Relaxed surfaces of ThIr2 (Fd-3m)

Miller indices refer to the conventional cell with roughly a = 7.7 Å. A slab's termination, or an adsorbate's site, needn't be the most stable one. Unless it was free, the lattice is the bulk crystal's, which may come from another functional.

A (100) slab (16 Ir and 8 Th atoms), relaxed in RPBE with the first 10 atoms held:
24
Lattice="7.7464 0 0 0 7.7464 0 0 0 23.3664" pbc="T T F"
Ir 0 0 10.715
Ir 5.81 1.937 10.715
Ir 3.873 3.873 10.715
Ir 1.937 5.81 10.715
Th 0.968 2.905 11.683
Th 4.842 6.778 11.683
Ir 1.937 0 12.652
Ir 3.873 1.937 12.652
Ir 5.81 3.873 12.652
Ir 0 5.81 12.652
Th 0.968 6.778 7.935
Ir 0.327 1.755 8.812
Ir 1.61 4.055 8.812
Ir 3.691 6.137 8.812
Ir 5.992 7.419 8.812
Th 3.23 1.293 9.465
Th 6.454 4.517 9.465
Th 7.103 0.644 13.901
Th 2.58 5.166 13.901
Ir 4.2 0.182 14.555
Ir 2.119 2.264 14.555
Ir 7.565 3.546 14.555
Ir 5.483 5.628 14.555
Th 4.842 2.905 15.431

A (100) slab with C added as an adsorbate (1 C, 16 Ir and 8 Th atoms), relaxed in RPBE with the first 13 atoms held:
25
Lattice="7.7464 0 0 0 7.7464 0 0 0 23.3664" pbc="T T F"
Th 0.968 6.778 6.685
Ir 0.327 1.755 7.562
Ir 1.61 4.055 7.562
Ir 3.691 6.137 7.562
Ir 5.992 7.419 7.562
Th 3.23 1.293 8.215
Th 6.454 4.517 8.215
Ir 0 0 9.465
Ir 5.81 1.937 9.465
Ir 3.873 3.873 9.465
Ir 1.937 5.81 9.465
Th 0.968 2.905 10.433
Th 4.842 6.778 10.433
Ir 2.026 0.08 11.157
Ir 3.885 2.002 11.305
Ir 5.888 3.849 11.283
Ir 0.016 5.824 11.327
Th 6.869 0.894 12.483
Ir 4.165 0.131 13.193
Ir 1.959 1.869 13.222
Ir 0.061 3.888 13.223
Ir 5.721 5.782 13.191
Th 1.909 6.239 13.566
Th 4.46 3.43 13.821
C 1.892 3.693 13.917

A (100) slab (16 Ir and 8 Th atoms), relaxed in RPBE with the first 13 atoms held:
24
Lattice="7.7464 0 0 0 7.7464 0 0 0 23.3664" pbc="T T F"
Th 0.968 6.778 6.685
Ir 0.327 1.755 7.562
Ir 1.61 4.055 7.562
Ir 3.691 6.137 7.562
Ir 5.992 7.419 7.562
Th 3.23 1.293 8.215
Th 6.454 4.517 8.215
Ir 0 0 9.465
Ir 5.81 1.937 9.465
Ir 3.873 3.873 9.465
Ir 1.937 5.81 9.465
Th 0.968 2.905 10.433
Th 4.842 6.778 10.433
Ir 3.885 1.948 11.209
Ir 5.8 3.862 11.208
Ir 1.996 0.066 11.388
Ir 7.681 5.751 11.389
Th 7.145 0.601 12.651
Th 2.517 5.23 12.657
Ir 4.261 0.241 13.22
Ir 2.173 2.333 13.217
Ir 7.506 3.486 13.221
Ir 5.414 5.573 13.217
Th 4.833 2.913 14.093
